Relaxed structures from a DFT study of MoH2Cp2 adsorbed on Mo/N-terminated β-Mo2N(001)

They can include metastable forms and reference structures, such as a clean host or a free molecule. Learned potentials proposed many of the starting structures, and made any amorphous part.

A slab (C10H12Mo109N54), relaxed in rev-vdW-DF2 with the first 108 atoms held:
185
Lattice="12.7318 0 0 0 12.7318 0 0 0 27.5" pbc="T T F"
Mo 2.132 0 6
Mo 6.376 0 6
Mo 10.62 0 6
Mo 2.132 4.244 6
Mo 6.376 4.244 6
Mo 10.62 4.244 6
Mo 2.132 8.488 6
Mo 6.376 8.488 6
Mo 10.62 8.488 6
N 0.01 0 6.094
N 4.254 0 6.094
N 8.498 0 6.094
N 0.01 4.244 6.094
N 4.254 4.244 6.094
N 8.498 4.244 6.094
N 0.01 8.488 6.094
N 4.254 8.488 6.094
N 8.498 8.488 6.094
Mo 0.01 2.122 6.189
Mo 4.254 2.122 6.189
Mo 8.498 2.122 6.189
Mo 0.01 6.366 6.189
Mo 4.254 6.366 6.189
Mo 8.498 6.366 6.189
Mo 0.01 10.61 6.189
Mo 4.254 10.61 6.189
Mo 8.498 10.61 6.189
Mo 2.132 2.122 7.997
Mo 6.376 2.122 7.997
Mo 10.62 2.122 7.997
Mo 2.132 6.366 7.997
Mo 6.376 6.366 7.997
Mo 10.62 6.366 7.997
Mo 2.132 10.61 7.997
Mo 6.376 10.61 7.997
Mo 10.62 10.61 7.997
N 2.132 0 8.091
N 6.376 0 8.091
N 10.62 0 8.091
N 2.132 4.244 8.091
N 6.376 4.244 8.091
N 10.62 4.244 8.091
N 2.132 8.488 8.091
N 6.376 8.488 8.091
N 10.62 8.488 8.091
Mo 0.01 0 8.185
Mo 4.254 0 8.185
Mo 8.498 0 8.185
Mo 0.01 4.244 8.185
Mo 4.254 4.244 8.185
Mo 8.498 4.244 8.185
Mo 0.01 8.488 8.185
Mo 4.254 8.488 8.185
Mo 8.498 8.488 8.185
Mo 0.01 2.122 9.993
Mo 4.254 2.122 9.993
Mo 8.498 2.122 9.993
Mo 0.01 6.366 9.993
Mo 4.254 6.366 9.993
Mo 8.498 6.366 9.993
Mo 0.01 10.61 9.993
Mo 4.254 10.61 9.993
Mo 8.498 10.61 9.993
N 2.132 2.122 10.088
N 6.376 2.122 10.088
N 10.62 2.122 10.088
N 2.132 6.366 10.088
N 6.376 6.366 10.088
N 10.62 6.366 10.088
N 2.132 10.61 10.088
N 6.376 10.61 10.088
N 10.62 10.61 10.088
Mo 2.132 0 10.182
Mo 6.376 0 10.182
Mo 10.62 0 10.182
Mo 2.132 4.244 10.182
Mo 6.376 4.244 10.182
Mo 10.62 4.244 10.182
Mo 2.132 8.488 10.182
Mo 6.376 8.488 10.182
Mo 10.62 8.488 10.182
Mo 0.01 0 11.99
Mo 4.254 0 11.99
Mo 8.498 0 11.99
Mo 0.01 4.244 11.99
Mo 4.254 4.244 11.99
Mo 8.498 4.244 11.99
Mo 0.01 8.488 11.99
Mo 4.254 8.488 11.99
Mo 8.498 8.488 11.99
N 0.01 2.122 12.084
N 4.254 2.122 12.084
N 8.498 2.122 12.084
N 0.01 6.366 12.084
N 4.254 6.366 12.084
N 8.498 6.366 12.084
N 0.01 10.61 12.084
N 4.254 10.61 12.084
N 8.498 10.61 12.084
Mo 2.132 2.122 12.178
Mo 6.376 2.122 12.178
Mo 10.62 2.122 12.178
Mo 2.132 6.366 12.178
Mo 6.376 6.366 12.178
Mo 10.62 6.366 12.178
Mo 2.132 10.61 12.178
Mo 6.376 10.61 12.178
Mo 10.62 10.61 12.178
N 0.018 4.244 14.034
N 8.505 4.245 14.047
N 0.019 8.489 14.029
N 0.012 0 14.05
Mo 2.135 0.001 14.138
N 4.255 0.004 14.055
Mo 6.375 0.014 14.145
N 8.499 0.002 14.051
Mo 10.636 4.221 14.061
N 4.258 4.252 14.06
N 4.261 8.481 14.06
N 8.51 8.495 14.058
Mo 10.629 8.478 14.066
Mo 10.621 12.724 14.139
Mo 2.111 4.27 14.169
Mo 6.399 4.258 14.179
Mo 4.266 6.373 14.237
Mo 8.414 6.38 14.214
Mo 2.102 8.458 14.168
Mo 6.407 8.477 14.173
Mo -0.001 2.122 14.261
Mo 4.264 2.129 14.26
Mo 8.516 2.126 14.255
Mo 0.067 6.363 14.254
Mo 4.257 10.613 14.255
Mo 8.509 10.602 14.253
Mo 12.719 10.604 14.26
Mo 8.508 0.001 16.041
Mo 2.14 2.106 15.967
Mo 6.389 2.125 15.978
Mo 10.634 2.108 15.957
Mo 4.261 4.215 16.05
Mo 6.421 6.369 16.016
Mo 4.214 8.55 16.047
Mo 2.134 10.63 15.962
Mo 6.369 10.642 15.96
Mo 10.626 10.591 15.954
Mo 12.72 12.725 16.04
Mo 4.258 0.007 16.053
N 10.636 4.156 16.14
Mo 0.046 4.291 16.111
Mo 8.498 4.331 16.07
Mo 2.068 6.36 16.051
Mo 10.604 6.372 16.095
Mo 0.031 8.431 16.109
Mo 8.385 8.378 16.142
N 10.584 8.526 16.137
N 2.125 0.002 16.3
N 6.383 0.019 16.311
N 2.171 4.208 16.315
N 6.364 4.233 16.331
N 2.132 8.526 16.317
N 6.275 8.55 16.311
N 10.616 12.708 16.314
C 9.049 5.838 17.778
C 7.93 6.811 17.84
H 12.318 4.574 17.949
H 12.37 8.139 17.946
Mo 12.723 6.351 18.127
H 6.899 6.457 18.135
H 8.88 4.788 18.178
H 3.178 6.376 18.226
C 10.252 6.54 18.357
C 8.422 8.006 18.528
C 2.227 6.371 18.779
C 9.764 7.814 18.843
H 7.8 8.819 18.904
H 10.919 5.924 19.038
H 1.848 4.185 19.098
H 1.817 8.551 19.097
C 1.589 5.215 19.331
C 1.574 7.518 19.332
H 10.391 8.539 19.36
C 0.55 5.643 20.216
C 0.537 7.078 20.214
H 12.64 4.994 20.806
H 12.614 7.718 20.799

A slab (C10H12Mo109N54), relaxed in rev-vdW-DF2 with the first 108 atoms held:
185
Lattice="12.7318 0 0 0 12.7318 0 0 0 27.5" pbc="T T F"
Mo 2.132 0 6
Mo 6.376 0 6
Mo 10.62 0 6
Mo 2.132 4.244 6
Mo 6.376 4.244 6
Mo 10.62 4.244 6
Mo 2.132 8.488 6
Mo 6.376 8.488 6
Mo 10.62 8.488 6
N 0.01 0 6.094
N 4.254 0 6.094
N 8.498 0 6.094
N 0.01 4.244 6.094
N 4.254 4.244 6.094
N 8.498 4.244 6.094
N 0.01 8.488 6.094
N 4.254 8.488 6.094
N 8.498 8.488 6.094
Mo 0.01 2.122 6.189
Mo 4.254 2.122 6.189
Mo 8.498 2.122 6.189
Mo 0.01 6.366 6.189
Mo 4.254 6.366 6.189
Mo 8.498 6.366 6.189
Mo 0.01 10.61 6.189
Mo 4.254 10.61 6.189
Mo 8.498 10.61 6.189
Mo 2.132 2.122 7.997
Mo 6.376 2.122 7.997
Mo 10.62 2.122 7.997
Mo 2.132 6.366 7.997
Mo 6.376 6.366 7.997
Mo 10.62 6.366 7.997
Mo 2.132 10.61 7.997
Mo 6.376 10.61 7.997
Mo 10.62 10.61 7.997
N 2.132 0 8.091
N 6.376 0 8.091
N 10.62 0 8.091
N 2.132 4.244 8.091
N 6.376 4.244 8.091
N 10.62 4.244 8.091
N 2.132 8.488 8.091
N 6.376 8.488 8.091
N 10.62 8.488 8.091
Mo 0.01 0 8.185
Mo 4.254 0 8.185
Mo 8.498 0 8.185
Mo 0.01 4.244 8.185
Mo 4.254 4.244 8.185
Mo 8.498 4.244 8.185
Mo 0.01 8.488 8.185
Mo 4.254 8.488 8.185
Mo 8.498 8.488 8.185
Mo 0.01 2.122 9.993
Mo 4.254 2.122 9.993
Mo 8.498 2.122 9.993
Mo 0.01 6.366 9.993
Mo 4.254 6.366 9.993
Mo 8.498 6.366 9.993
Mo 0.01 10.61 9.993
Mo 4.254 10.61 9.993
Mo 8.498 10.61 9.993
N 2.132 2.122 10.088
N 6.376 2.122 10.088
N 10.62 2.122 10.088
N 2.132 6.366 10.088
N 6.376 6.366 10.088
N 10.62 6.366 10.088
N 2.132 10.61 10.088
N 6.376 10.61 10.088
N 10.62 10.61 10.088
Mo 2.132 0 10.182
Mo 6.376 0 10.182
Mo 10.62 0 10.182
Mo 2.132 4.244 10.182
Mo 6.376 4.244 10.182
Mo 10.62 4.244 10.182
Mo 2.132 8.488 10.182
Mo 6.376 8.488 10.182
Mo 10.62 8.488 10.182
Mo 0.01 0 11.99
Mo 4.254 0 11.99
Mo 8.498 0 11.99
Mo 0.01 4.244 11.99
Mo 4.254 4.244 11.99
Mo 8.498 4.244 11.99
Mo 0.01 8.488 11.99
Mo 4.254 8.488 11.99
Mo 8.498 8.488 11.99
N 0.01 2.122 12.084
N 4.254 2.122 12.084
N 8.498 2.122 12.084
N 0.01 6.366 12.084
N 4.254 6.366 12.084
N 8.498 6.366 12.084
N 0.01 10.61 12.084
N 4.254 10.61 12.084
N 8.498 10.61 12.084
Mo 2.132 2.122 12.178
Mo 6.376 2.122 12.178
Mo 10.62 2.122 12.178
Mo 2.132 6.366 12.178
Mo 6.376 6.366 12.178
Mo 10.62 6.366 12.178
Mo 2.132 10.61 12.178
Mo 6.376 10.61 12.178
Mo 10.62 10.61 12.178
N 0.015 4.242 14.043
Mo 2.145 4.204 14.027
N 4.262 4.244 14.036
N 0.01 8.476 14.039
N 4.26 8.491 14.032
N 4.256 0.003 14.051
N 8.498 0.004 14.057
Mo 10.62 0.002 14.143
N 8.497 4.254 14.062
Mo 2.139 8.472 14.056
N 8.495 8.483 14.059
N 0.012 12.722 14.053
Mo 2.133 12.729 14.136
Mo 6.379 12.727 14.142
Mo 0.023 2.119 14.249
Mo 6.349 4.273 14.183
Mo 10.637 4.252 14.169
Mo 8.497 6.369 14.239
Mo 12.64 6.38 14.24
Mo 6.346 8.459 14.179
Mo 10.637 8.477 14.163
Mo 4.242 2.126 14.261
Mo 8.504 2.13 14.262
Mo 4.298 6.367 14.255
Mo 0.012 10.596 14.262
Mo 4.256 10.607 14.259
Mo 8.492 10.613 14.261
Mo 2.148 2.115 15.949
Mo 2.155 10.616 15.943
Mo 4.245 -0.001 16.041
Mo 6.386 2.112 15.97
Mo 10.63 2.115 15.977
Mo 2.095 6.358 16.05
Mo 10.72 6.376 16.044
Mo 8.484 8.531 16.048
Mo 6.379 10.622 15.971
Mo 10.614 10.636 15.973
Mo 0.024 12.729 16.044
Mo 8.491 0.009 16.056
N 2.126 4.164 16.103
Mo 8.498 4.214 16.051
Mo 4.271 4.31 16.114
Mo 12.711 4.293 16.068
Mo 6.306 6.365 16.065
Mo 4.26 8.437 16.111
N 2.116 8.54 16.113
Mo 12.706 8.531 16.105
N 6.37 0.001 16.308
N 10.627 0.01 16.303
N 6.397 4.211 16.331
N 10.585 4.221 16.316
N 6.385 8.521 16.325
N 10.564 8.534 16.291
N 2.134 12.72 16.307
H 3.723 4.59 17.937
C 0.452 5.627 17.874
H 3.783 8.162 17.94
Mo 4.112 6.366 18.122
C 11.897 6.355 18.075
H 0.539 4.569 18.244
H 7.308 6.358 18.222
C 1.598 6.544 18.202
C 12.285 7.708 18.474
C 0.93 7.831 18.513
H 11.108 5.842 18.645
C 6.348 6.362 18.767
H 11.584 8.482 18.789
H 1.475 8.72 18.833
H 2.297 6.15 19.022
H 5.95 4.181 19.093
H 5.969 8.546 19.092
C 5.701 5.213 19.324
C 5.712 7.517 19.326
C 4.669 5.653 20.211
C 4.676 7.089 20.211
H 4.021 5.012 20.802
H 4.029 7.737 20.797
